Relaxed structures: P4/nmm TaMoN(001) on I4/mcm TlInSe2(211)

8 cells of TaMoN(001) on 1 of TlInSe2(211), with [120] along [1-1-1]; the film is strained by −3.0% and −4.4% in the plane and +2.8% along its normal. The learned potential PET-MAD placed the film on the substrate, for up to three pairs of terminations. DFT then relaxed up to 6 Å on each side of the interface, with the rest of the substrate held and the rest of the film rigid, and the same atoms of each slab alone.

The interface (14 In, 32 Mo, 32 N, 28 Se, 32 Ta and 14 Tl atoms), relaxed in r2SCAN+rVV10:
152
Lattice="6.6595 0 0 -1.3501 10.5094 0 0 0 50.4" pbc="T T F"
Tl 5.066 9.832 6.756
Se 2.881 4.249 6.997
Se -0.194 7.074 7.302
Se 1.447 10.318 7.422
In 5.301 4.916 7.551
Se 6.267 2.559 8.07
In 3.69 2.11 8.224
Tl 2.728 7.492 8.186
Tl 1.444 4.854 9.883
In 0.603 10.204 9.906
Se 4.69 9.804 10.119
Se 4.644 5.405 10.578
Se 2.87 1.979 10.738
Se 1.438 8.089 11.206
Tl 6.194 2.449 11.44
In 5.519 7.704 11.44
In 3.749 5.234 13.038
Tl 3.074 10.488 13.038
Se 1.167 4.856 13.282
Se 1.095 0.452 13.77
Se 4.634 7.545 13.903
Se 4.562 3.141 14.391
In 1.98 2.763 14.635
Tl 1.305 8.018 14.635
In 0.21 0.293 16.232
Tl -0.465 5.548 16.232
Se 2.936 10.425 16.476
Se 2.865 6.021 16.964
Se 1.095 2.604 17.098
Se -0.327 8.709 17.586
Tl 4.424 3.077 17.83
In 3.75 8.332 17.83
Tl 2.655 0.607 19.427
In 1.98 5.862 19.427
Se -0.603 5.484 19.671
Se 5.984 1.08 20.159
Se 2.865 8.173 20.292
Se 2.793 3.769 20.78
In 0.21 3.391 21.024
Tl -0.465 8.646 21.024
In 5.106 0.905 22.635
Tl 4.522 6.207 22.751
Se 2.511 0.531 22.939
Se 1.219 6.628 23.396
Se 6.06 3.172 23.524
Se 4.53 9.28 23.934
Tl 2.715 3.611 24.022
In 1.917 8.964 24.315
Se 4.59 6.091 25.919
In 0.499 6.166 25.896
Tl 0.91 1.274 26.115
Se 3.764 1.067 26.83
Se 1.177 8.493 26.83
Tl 4.42 9.146 26.892
In 4.521 3.663 27.125
Se 1.678 4.206 27.103
N 1.51 0.203 29.492
N 5.553 1.518 29.582
N 2.853 2.827 29.62
N 4.19 5.463 29.633
N 1.506 6.755 29.59
N 5.505 8.055 29.574
N 2.868 9.377 29.562
Ta 3.538 0.866 29.712
N 0.165 4.14 29.711
Ta 2.162 4.777 29.846
Ta 0.865 8.745 29.798
Ta 0.87 2.167 29.914
Ta 4.855 3.486 29.919
Ta 3.497 7.407 29.937
Ta 4.845 10.046 29.883
Ta -0.481 6.113 29.99
Mo 1.545 0.188 31.751
Mo 5.514 1.491 31.804
Mo 2.858 2.803 31.819
Mo 4.168 5.444 31.847
Mo 1.516 6.77 31.815
Mo 5.515 8.093 31.799
Mo 2.831 9.404 31.778
Mo 0.195 4.125 31.873
Mo 3.522 0.838 33.384
Mo 0.862 2.146 33.386
Mo 4.847 3.465 33.393
Mo 2.187 4.79 33.395
Mo -0.482 6.112 33.385
Mo 3.509 7.429 33.379
Mo 0.845 8.739 33.381
Mo 4.842 10.044 33.373
Ta 1.527 0.191 35.263
Ta 5.52 1.504 35.263
Ta 2.854 2.818 35.263
Ta 0.188 4.131 35.263
Ta 4.181 5.445 35.263
Ta 1.515 6.759 35.263
Ta 5.509 8.072 35.263
Ta 2.843 9.386 35.263
N 3.523 0.847 35.629
N 0.857 2.16 35.629
N 4.85 3.474 35.629
N 2.184 4.788 35.629
N -0.482 6.101 35.629
N 3.511 7.415 35.629
N 0.845 8.729 35.629
N 4.839 10.043 35.629
N 1.526 0.191 37.562
N 5.52 1.505 37.562
N 2.854 2.818 37.562
N 0.188 4.132 37.562
N 4.181 5.446 37.562
N 1.515 6.759 37.562
N 5.508 8.073 37.562
N 2.842 9.387 37.562
Ta 3.523 0.848 37.924
Ta 0.857 2.162 37.924
Ta 4.851 3.475 37.924
Ta 2.184 4.789 37.924
Ta -0.482 6.103 37.924
Ta 3.512 7.416 37.924
Ta 0.846 8.73 37.924
Ta 4.839 10.044 37.924
Mo 1.524 0.189 39.775
Mo 5.518 1.503 39.775
Mo 2.852 2.817 39.775
Mo 0.185 4.13 39.775
Mo 4.179 5.444 39.775
Mo 1.513 6.758 39.775
Mo 5.506 8.071 39.775
Mo 2.84 9.385 39.775
Mo 3.521 0.847 41.358
Mo 0.855 2.16 41.358
Mo 4.848 3.474 41.358
Mo 2.183 4.788 41.358
Mo -0.484 6.101 41.358
Mo 3.51 7.415 41.358
Mo 0.844 8.729 41.358
Mo 4.837 10.043 41.358
Ta 1.523 0.19 43.264
Ta 5.517 1.503 43.264
Ta 2.851 2.817 43.264
Ta 0.185 4.131 43.264
Ta 4.178 5.444 43.264
Ta 1.512 6.758 43.264
Ta 5.505 8.072 43.264
Ta 2.839 9.385 43.264
N 3.52 0.845 43.625
N 0.854 2.158 43.625
N 4.847 3.472 43.625
N 2.181 4.786 43.625
N -0.485 6.099 43.625
N 3.509 7.413 43.625
N 0.843 8.727 43.625
N 4.836 10.04 43.625

The strained slab of P4/nmm TaMoN(001) alone (32 Mo, 32 N and 32 Ta atoms), relaxed in r2SCAN+rVV10:
96
Lattice="6.6595 0 0 -1.3501 10.5094 0 0 0 28" pbc="T T F"
N 1.53 0.151 6.942
N 5.523 1.465 6.942
N 2.857 2.779 6.942
N 0.191 4.092 6.942
N 4.184 5.406 6.942
N 1.518 6.72 6.942
N 5.512 8.033 6.942
N 2.846 9.347 6.942
Ta 3.526 0.808 7.347
Ta 0.86 2.121 7.347
Ta 4.854 3.435 7.347
Ta 2.188 4.749 7.346
Ta -0.478 6.063 7.347
Ta 3.515 7.376 7.347
Ta 0.849 8.69 7.347
Ta 4.842 10.004 7.347
Mo 1.53 0.151 9.212
Mo 5.523 1.465 9.212
Mo 2.857 2.779 9.212
Mo 0.191 4.092 9.212
Mo 4.184 5.406 9.212
Mo 1.518 6.72 9.212
Mo 5.512 8.033 9.212
Mo 2.846 9.347 9.212
Mo 3.527 0.808 10.797
Mo 0.86 2.122 10.797
Mo 4.854 3.435 10.797
Mo 2.188 4.749 10.797
Mo -0.478 6.063 10.797
Mo 3.515 7.377 10.797
Mo 0.849 8.69 10.797
Mo 4.843 10.004 10.797
Ta 1.53 0.151 12.67
Ta 5.523 1.465 12.67
Ta 2.857 2.779 12.67
Ta 0.191 4.092 12.67
Ta 4.184 5.406 12.67
Ta 1.518 6.72 12.67
Ta 5.512 8.033 12.67
Ta 2.846 9.347 12.67
N 3.526 0.808 13.037
N 0.86 2.121 13.037
N 4.853 3.435 13.037
N 2.187 4.749 13.037
N -0.479 6.062 13.037
N 3.515 7.376 13.037
N 0.848 8.69 13.037
N 4.842 10.003 13.037
N 1.53 0.152 14.97
N 5.523 1.465 14.97
N 2.857 2.779 14.97
N 0.191 4.093 14.97
N 4.184 5.406 14.97
N 1.518 6.72 14.97
N 5.512 8.034 14.97
N 2.845 9.348 14.97
Ta 3.526 0.809 15.332
Ta 0.86 2.122 15.332
Ta 4.854 3.436 15.332
Ta 2.188 4.75 15.332
Ta -0.478 6.063 15.332
Ta 3.515 7.377 15.332
Ta 0.849 8.691 15.332
Ta 4.842 10.004 15.332
Mo 1.527 0.15 17.183
Mo 5.521 1.464 17.183
Mo 2.855 2.777 17.183
Mo 0.189 4.091 17.183
Mo 4.182 5.405 17.183
Mo 1.516 6.718 17.183
Mo 5.509 8.032 17.183
Mo 2.843 9.346 17.183
Mo 3.524 0.808 18.766
Mo 0.858 2.121 18.766
Mo 4.852 3.435 18.766
Mo 2.186 4.749 18.766
Mo -0.481 6.062 18.766
Mo 3.513 7.376 18.766
Mo 0.847 8.69 18.766
Mo 4.84 10.003 18.766
Ta 1.526 0.15 20.672
Ta 5.52 1.464 20.672
Ta 2.854 2.778 20.672
Ta 0.188 4.091 20.672
Ta 4.181 5.405 20.672
Ta 1.515 6.719 20.672
Ta 5.509 8.033 20.672
Ta 2.842 9.346 20.672
N 3.523 0.805 21.033
N 0.857 2.119 21.033
N 4.85 3.433 21.033
N 2.184 4.746 21.033
N -0.482 6.06 21.033
N 3.512 7.374 21.033
N 0.846 8.687 21.033
N 4.839 10.001 21.033
